Relaxed structures: C2/c Bi2Ti4O11(100) on I4/mcm Ba3SiO5(001)

2 cells of Bi2Ti4O11(100) on 2 of Ba3SiO5(001), with [010] along [100]; the film is strained by −2.9% and −4.6% in the plane and +4.3% along its normal. The learned potential PET-MAD placed the film on the substrate, for up to three pairs of terminations. DFT then relaxed up to 6 Å on each side of the interface, with the rest of the substrate held and the rest of the film rigid, and the same atoms of each slab alone.

The interface (48 Ba, 24 Bi, 212 O, 16 Si and 48 Ti atoms), relaxed in r2SCAN+rVV10:
348
Lattice="7.2517 0 0 0 14.5035 0 0 0 61.44" pbc="T T F"
Ba 6.087 1.927 6.941
Ba 1.157 5.317 6.937
O 7.238 7.24 6.878
Ba 6.087 9.179 6.941
Ba 1.157 12.569 6.937
O 7.238 14.491 6.878
O 6.267 4.454 8.537
O 6.267 11.706 8.537
O 4.512 1.065 8.646
O 0.989 2.771 8.554
O 2.743 6.19 8.632
O 4.512 8.317 8.646
O 0.989 10.022 8.554
O 2.743 13.441 8.632
Si 0.001 3.621 9.539
Si 3.626 7.249 9.517
Si 0.001 10.873 9.539
Si 3.626 14.501 9.517
Ba 3.626 3.628 9.611
Ba 3.626 10.88 9.611
Ba 0.002 0.002 9.662
Ba 0.002 7.253 9.662
O 2.65 0.859 10.549
O 6.375 2.658 10.549
O 0.876 4.599 10.537
O 4.601 6.378 10.543
O 2.65 8.111 10.549
O 6.375 9.91 10.549
O 0.876 11.85 10.537
O 4.601 13.63 10.543
O 0 0 12.351
Ba 4.944 1.318 12.351
Ba 1.318 2.308 12.351
O 3.626 3.626 12.351
Ba 5.934 4.944 12.351
Ba 2.308 5.934 12.351
O 0 7.252 12.351
Ba 4.944 8.57 12.351
Ba 1.318 9.559 12.351
O 3.626 10.878 12.351
Ba 5.934 12.196 12.351
Ba 2.308 13.185 12.351
O 2.697 0.929 14.178
O 6.323 2.697 14.178
O 0.929 4.555 14.178
O 4.555 6.323 14.178
O 2.697 8.181 14.178
O 6.323 9.949 14.178
O 0.929 11.806 14.178
O 4.555 13.575 14.178
Ba 0 0 15.162
Si 3.626 0 15.162
Si 0 3.626 15.162
Ba 3.626 3.626 15.162
Ba 0 7.252 15.162
Si 3.626 7.252 15.162
Si 0 10.878 15.162
Ba 3.626 10.878 15.162
O 4.555 0.929 16.145
O 0.929 2.697 16.145
O 6.323 4.555 16.145
O 2.697 6.323 16.145
O 4.555 8.181 16.145
O 0.929 9.949 16.145
O 6.323 11.806 16.145
O 2.697 13.575 16.145
O 0 0 17.972
Ba 2.308 1.318 17.972
Ba 5.934 2.308 17.972
O 3.626 3.626 17.972
Ba 1.318 4.944 17.972
Ba 4.944 5.934 17.972
O 0 7.252 17.972
Ba 2.308 8.57 17.972
Ba 5.934 9.559 17.972
O 3.626 10.878 17.972
Ba 1.318 12.196 17.972
Ba 4.944 13.185 17.972
O 4.555 0.929 19.798
O 0.929 2.697 19.798
O 6.323 4.555 19.798
O 2.697 6.323 19.798
O 4.555 8.181 19.798
O 0.929 9.949 19.798
O 6.323 11.806 19.798
O 2.697 13.575 19.798
Ba 0 0 20.782
Si 3.626 0 20.782
Si 0 3.626 20.782
Ba 3.626 3.626 20.782
Ba 0 7.252 20.782
Si 3.626 7.252 20.782
Si 0 10.878 20.782
Ba 3.626 10.878 20.782
O 2.697 0.929 21.766
O 6.323 2.697 21.766
O 0.929 4.555 21.766
O 4.555 6.323 21.766
O 2.697 8.181 21.766
O 6.323 9.949 21.766
O 0.929 11.806 21.766
O 4.555 13.575 21.766
O 3.58 10.831 23.522
Ba 4.993 1.308 23.6
Ba 1.379 2.332 23.621
O 3.699 3.565 23.556
Ba 6.02 4.945 23.585
Ba 2.365 5.926 23.553
Ba 1.311 9.552 23.643
Ba 5.936 12.206 23.587
Ba 2.322 13.182 23.575
O 0.03 0.054 23.724
O 0.015 7.287 23.704
Ba 4.982 8.585 23.677
O 2.885 0.945 25.4
O 4.473 6.005 25.351
O 2.764 7.976 25.403
O 6.129 10.335 25.448
O 6.452 2.811 25.511
O 1.065 4.634 25.453
O 0.91 11.952 25.454
O 4.39 13.306 25.467
Ba 3.852 3.565 26.296
Si 3.798 7.108 26.34
Ba 3.537 10.833 26.294
Ba 0.149 0.062 26.397
Si 7.25 10.992 26.439
Si 3.696 14.443 26.423
Si 0.215 3.678 26.475
Ba 0.281 7.211 26.526
O 4.936 8.087 26.93
O 0.959 9.809 27.047
O 4.855 0.696 27.29
O 1.203 2.732 27.345
O 6.57 4.695 27.461
O 2.927 6.331 27.515
O 2.662 13.831 27.545
O 6.65 11.858 27.712
O 3.595 11.041 28.944
Ba 2.711 1.542 29.13
O 4.346 3.538 29.077
Ba 4.86 13.1 29.163
Ba 4.798 8.889 29.283
Bi 2.644 5.313 29.416
Ba 1.258 10.577 29.448
Bi 6.139 4.394 29.568
O 1.053 6.811 29.706
O 4.653 6.139 29.973
O 0.826 2.186 30.655
O 4.508 0.832 30.986
O 2.842 8.854 31.05
O 6.71 9.028 30.978
O 2.675 5.697 31.806
Bi 0.971 7.127 31.773
O 6.575 5.706 31.952
Bi 4.626 6.667 32.124
Ti 4.591 2.005 32.255
Ti 0.945 2.512 32.339
O 4.749 10.463 32.32
O 2.94 2.908 32.414
O 1.139 10.541 32.355
O 6.236 2.949 32.459
Ti 2.947 9.88 32.485
Ti 6.552 9.923 32.509
O 2.948 11.834 33.349
O 6.551 11.821 33.324
O 0.995 4.183 33.38
O 4.61 4.861 33.361
O 0.991 1.162 33.584
O 4.627 1.146 33.829
Ti 2.821 4.436 33.806
Ti 6.425 4.466 33.806
O 2.924 8.702 33.837
O 6.529 8.676 33.798
Ti 1.126 11.821 33.955
Ti 4.737 11.809 33.965
O 2.637 6.117 34.691
O 6.642 6.11 34.75
O 1.103 13.345 34.899
O 4.768 13.27 34.995
Ti 1.045 0.613 35.285
O 4.723 10.699 35.324
O 3.002 3.582 35.364
O 6.313 3.588 35.382
Ti 2.862 7.742 35.408
Ti 6.521 7.752 35.41
O 1.086 10.768 35.356
Ti 4.674 0.531 35.479
O 2.836 0.703 35.894
O 6.518 0.709 35.892
O 4.691 7.856 35.867
O 1.067 7.95 35.929
O 1.057 2.265 36.592
O 2.881 9.412 36.73
O 6.496 9.41 36.733
O 4.679 2.112 36.782
Ti 2.874 2.47 36.92
Ti 6.5 2.47 36.92
Ti 1.052 9.721 36.921
Ti 4.678 9.721 36.921
Bi 1.127 5.386 37.253
Bi 4.753 5.386 37.253
Bi 2.803 12.638 37.255
Bi 6.428 12.638 37.255
O 2.899 6.737 37.44
O 6.525 6.737 37.44
O 1.028 13.987 37.437
O 4.654 13.987 37.437
O 2.859 3.969 38.106
O 6.485 3.969 38.106
O 1.069 11.221 38.108
O 4.694 11.221 38.108
O 2.881 1.523 38.701
O 6.506 1.523 38.701
O 1.05 8.775 38.702
O 4.676 8.775 38.702
O 1.086 6.001 39.353
O 4.712 6.001 39.353
O 2.841 13.254 39.356
O 6.467 13.254 39.356
Bi 0.991 0.091 39.547
Bi 4.617 0.091 39.547
Bi 2.936 7.343 39.548
Bi 6.561 7.343 39.548
Ti 2.863 3.018 39.889
Ti 6.489 3.018 39.889
Ti 1.062 10.27 39.89
Ti 4.688 10.27 39.89
O 1.052 3.326 40.106
O 4.678 3.326 40.106
O 2.877 10.577 40.107
O 6.502 10.577 40.107
O 2.869 4.784 40.962
O 6.495 4.784 40.962
O 1.059 12.035 40.965
O 4.685 12.035 40.965
O 2.867 1.843 41.364
O 6.493 1.843 41.364
O 1.063 9.093 41.365
O 4.689 9.093 41.365
Ti 1.058 4.878 41.48
Ti 4.684 4.878 41.48
Ti 2.871 12.129 41.482
Ti 6.497 12.129 41.482
O 1.028 6.568 42.189
O 4.653 6.568 42.189
O 2.901 13.82 42.189
O 6.527 13.82 42.189
Ti 2.867 0.991 42.93
Ti 6.493 0.991 42.93
Ti 1.058 8.242 42.93
Ti 4.684 8.242 42.93
O 1.058 4.044 43.053
O 4.683 4.044 43.053
O 2.868 11.297 43.056
O 6.493 11.297 43.056
O 1.056 1.097 43.442
O 4.682 1.097 43.442
O 2.871 8.348 43.443
O 6.497 8.348 43.443
O 2.873 2.553 44.302
O 6.499 2.553 44.302
O 1.052 9.804 44.303
O 4.678 9.804 44.303
Ti 1.061 2.852 44.522
Ti 4.687 2.852 44.522
Ti 2.865 10.103 44.523
Ti 6.491 10.103 44.523
Bi 2.94 5.768 44.855
Bi 6.566 5.768 44.855
Bi 0.99 13.02 44.857
Bi 4.615 13.02 44.857
O 1.086 7.119 45.042
O 4.712 7.119 45.042
O 2.841 14.369 45.039
O 6.467 14.369 45.039
O 1.046 4.351 45.708
O 4.672 4.351 45.708
O 2.881 11.603 45.71
O 6.507 11.603 45.71
O 1.067 1.905 46.303
O 4.693 1.905 46.303
O 2.863 9.158 46.303
O 6.489 9.158 46.303
O 2.899 6.383 46.955
O 6.524 6.383 46.955
O 1.028 13.636 46.958
O 4.654 13.636 46.958
Bi 2.804 0.473 47.149
Bi 6.43 0.473 47.149
Bi 1.123 7.726 47.15
Bi 4.748 7.726 47.15
Ti 1.05 3.4 47.491
Ti 4.676 3.4 47.491
Ti 2.875 10.652 47.492
Ti 6.501 10.652 47.492
O 2.865 3.708 47.708
O 6.49 3.708 47.708
O 1.064 10.96 47.709
O 4.689 10.96 47.709
O 2.866 12.456 48.523
O 6.492 12.456 48.523
O 1.059 5.06 48.713
O 4.685 5.06 48.713
O 1.055 2.084 48.865
O 4.681 2.084 48.865
Ti 1.052 12.506 49.038
Ti 4.678 12.506 49.038
O 2.87 9.617 49.053
O 6.496 9.617 49.053
Ti 2.873 5.287 49.228
Ti 6.499 5.287 49.228
O 2.859 7.07 49.55
O 6.485 7.07 49.55
O 1.066 14.104 49.858
O 4.691 14.104 49.858
Ti 1.053 1.327 50.468
Ti 4.679 1.327 50.468
Ti 2.868 8.614 50.499
Ti 6.494 8.614 50.499
O 1.051 11.514 50.559
O 4.677 11.514 50.559
O 2.867 1.517 50.941
O 6.493 1.517 50.941
O 2.871 4.776 50.935
O 6.497 4.776 50.935
O 1.055 8.631 51.105
O 4.681 8.631 51.105
O 1.055 2.987 51.608
O 4.681 2.987 51.608
Ti 2.868 3.209 51.93
Ti 6.494 3.209 51.93
Ti 1.052 10.555 52.064
Ti 4.678 10.555 52.064
O 2.867 9.997 52.176
O 6.492 9.997 52.176
O 1.049 0.373 52.541
O 4.675 0.373 52.541
Bi 2.852 13.397 52.648
Bi 6.478 13.397 52.648
O 1.051 11.928 53.257
O 4.677 11.928 53.257
O 2.88 2.772 53.686
O 6.506 2.772 53.686
Bi 1.006 1.321 54.432
Bi 4.631 1.321 54.432
O 2.862 14.403 54.514
O 6.488 14.403 54.514

The strained slab of C2/c Bi2Ti4O11(100) alone (24 Bi, 132 O and 48 Ti atoms), relaxed in r2SCAN+rVV10:
204
Lattice="7.2517 0 0 0 14.5035 0 0 0 38.4" pbc="T T F"
O 1.06 5.934 6.888
Bi 3.032 4.444 6.969
O 4.945 5.849 7.089
Bi 6.69 4.479 7.244
O 4.494 2.954 7.716
O 1.485 3.039 7.756
O 3.193 8.464 8.141
O 6.497 8.434 8.19
Bi 1.241 6.992 8.698
O 2.891 5.449 8.86
Bi 4.826 6.983 8.862
O 6.783 5.611 9.066
O 1.207 10.304 9.24
Ti 3.044 9.822 9.347
O 4.85 10.417 9.283
O 6.636 3.051 9.371
Ti 6.639 9.794 9.378
Ti 1.23 2.609 9.515
Ti 4.79 2.629 9.467
O 3.018 2.754 10.015
O 3.014 11.718 10.288
O 6.665 11.721 10.329
O 4.814 4.366 10.367
O 0.996 1.081 10.508
O 5.025 1.148 10.552
O 1.186 4.185 10.631
Ti 6.62 4.552 10.925
O 6.633 8.792 10.875
O 3.053 8.857 10.859
Ti 1.216 11.734 10.92
Ti 4.835 11.742 10.915
Ti 3.016 4.51 10.975
O 2.96 6.266 11.535
O 6.637 6.186 11.705
O 4.8 13.303 11.832
O 1.259 13.282 11.857
Ti 1.174 0.556 12.213
Ti 4.845 0.57 12.232
Ti 6.647 7.843 12.427
Ti 3.02 7.854 12.38
O 1.205 10.738 12.372
O 4.84 10.755 12.376
O 6.503 3.656 12.473
O 3.136 3.842 12.612
O 3.002 0.809 12.671
O 6.645 0.689 12.844
O 1.213 7.923 12.901
O 4.825 7.911 12.901
O 1.202 2.216 13.572
O 4.821 2.107 13.686
O 3.015 9.415 13.752
O 6.638 9.398 13.758
Ti 3.018 2.458 13.934
Ti 6.644 2.458 13.934
Ti 1.196 9.709 13.935
Ti 4.822 9.709 13.935
Bi 1.271 5.374 14.267
Bi 4.897 5.374 14.267
Bi 2.947 12.626 14.269
Bi 6.572 12.626 14.269
O 3.043 6.725 14.454
O 6.669 6.725 14.454
O 1.172 13.976 14.451
O 4.798 13.976 14.451
O 3.003 3.957 15.12
O 6.629 3.957 15.12
O 1.213 11.209 15.122
O 4.838 11.209 15.122
O 3.025 1.511 15.714
O 6.65 1.511 15.714
O 1.194 8.764 15.715
O 4.82 8.764 15.715
O 1.23 5.989 16.367
O 4.856 5.989 16.367
O 2.985 13.242 16.369
O 6.611 13.242 16.369
Bi 1.135 0.079 16.561
Bi 4.761 0.079 16.561
Bi 3.079 7.331 16.562
Bi 6.705 7.331 16.562
Ti 3.007 3.006 16.903
Ti 6.633 3.006 16.903
Ti 1.206 10.258 16.904
Ti 4.832 10.258 16.904
O 1.196 3.314 17.12
O 4.822 3.314 17.12
O 3.021 10.566 17.121
O 6.646 10.566 17.121
O 3.013 4.772 17.976
O 6.639 4.772 17.976
O 1.203 12.023 17.978
O 4.829 12.023 17.978
O 3.011 1.831 18.378
O 6.637 1.831 18.378
O 1.207 9.081 18.378
O 4.832 9.081 18.378
Ti 1.202 4.866 18.494
Ti 4.828 4.866 18.494
Ti 3.015 12.117 18.496
Ti 6.641 12.117 18.496
O 1.171 6.556 19.203
O 4.797 6.556 19.203
O 3.045 13.809 19.203
O 6.671 13.809 19.203
Ti 3.011 0.979 19.943
Ti 6.637 0.979 19.943
Ti 1.202 8.23 19.944
Ti 4.828 8.23 19.944
O 1.202 4.032 20.066
O 4.827 4.032 20.066
O 3.011 11.285 20.07
O 6.637 11.285 20.07
O 1.2 1.085 20.456
O 4.826 1.085 20.456
O 3.015 8.336 20.457
O 6.641 8.336 20.457
O 3.018 2.541 21.316
O 6.643 2.541 21.316
O 1.196 9.792 21.317
O 4.822 9.792 21.317
Ti 1.205 2.84 21.536
Ti 4.831 2.84 21.536
Ti 3.009 10.091 21.537
Ti 6.635 10.091 21.537
Bi 3.084 5.756 21.869
Bi 6.71 5.756 21.869
Bi 1.134 13.008 21.871
Bi 4.76 13.008 21.871
O 1.23 7.107 22.056
O 4.856 7.107 22.056
O 2.985 14.358 22.053
O 6.611 14.358 22.053
O 1.19 4.339 22.722
O 4.816 4.339 22.722
O 3.026 11.591 22.724
O 6.651 11.591 22.724
O 1.212 1.893 23.317
O 4.837 1.893 23.317
O 3.007 9.146 23.317
O 6.633 9.146 23.317
O 3.043 6.372 23.969
O 6.668 6.372 23.969
O 1.172 13.624 23.971
O 4.798 13.624 23.971
Bi 2.948 0.461 24.163
Bi 6.574 0.461 24.163
Bi 1.267 7.714 24.164
Bi 4.892 7.714 24.164
Ti 1.194 3.388 24.505
Ti 4.82 3.388 24.505
Ti 3.019 10.64 24.506
Ti 6.645 10.64 24.506
O 3.009 3.696 24.722
O 6.635 3.696 24.722
O 1.208 10.948 24.723
O 4.833 10.948 24.723
O 3.01 12.444 25.537
O 6.636 12.444 25.537
O 1.203 5.048 25.727
O 4.829 5.048 25.727
O 1.199 2.072 25.879
O 4.824 2.072 25.879
O 3.014 9.605 26.067
O 6.64 9.605 26.067
Ti 1.196 12.494 26.051
Ti 4.822 12.494 26.051
Ti 3.018 5.275 26.242
Ti 6.643 5.275 26.242
O 3.003 7.058 26.564
O 6.629 7.058 26.564
O 1.21 14.092 26.872
O 4.835 14.092 26.872
Ti 1.197 1.315 27.482
Ti 4.823 1.315 27.482
Ti 3.012 8.602 27.513
Ti 6.638 8.602 27.513
O 1.195 11.502 27.573
O 4.821 11.502 27.573
O 3.015 4.764 27.949
O 6.641 4.764 27.949
O 3.011 1.506 27.954
O 6.637 1.506 27.954
O 1.199 8.62 28.119
O 4.824 8.62 28.119
O 1.199 2.975 28.621
O 4.825 2.975 28.621
Ti 3.012 3.197 28.944
Ti 6.638 3.197 28.944
Ti 1.196 10.543 29.078
Ti 4.822 10.543 29.078
O 3.011 9.985 29.19
O 6.636 9.985 29.19
O 1.193 0.361 29.555
O 4.819 0.361 29.555
Bi 2.996 13.385 29.662
Bi 6.622 13.385 29.662
O 1.195 11.916 30.271
O 4.821 11.916 30.271
O 3.024 2.76 30.7
O 6.65 2.76 30.7
Bi 1.149 1.309 31.446
Bi 4.775 1.309 31.446
O 3.006 14.391 31.528
O 6.632 14.391 31.528
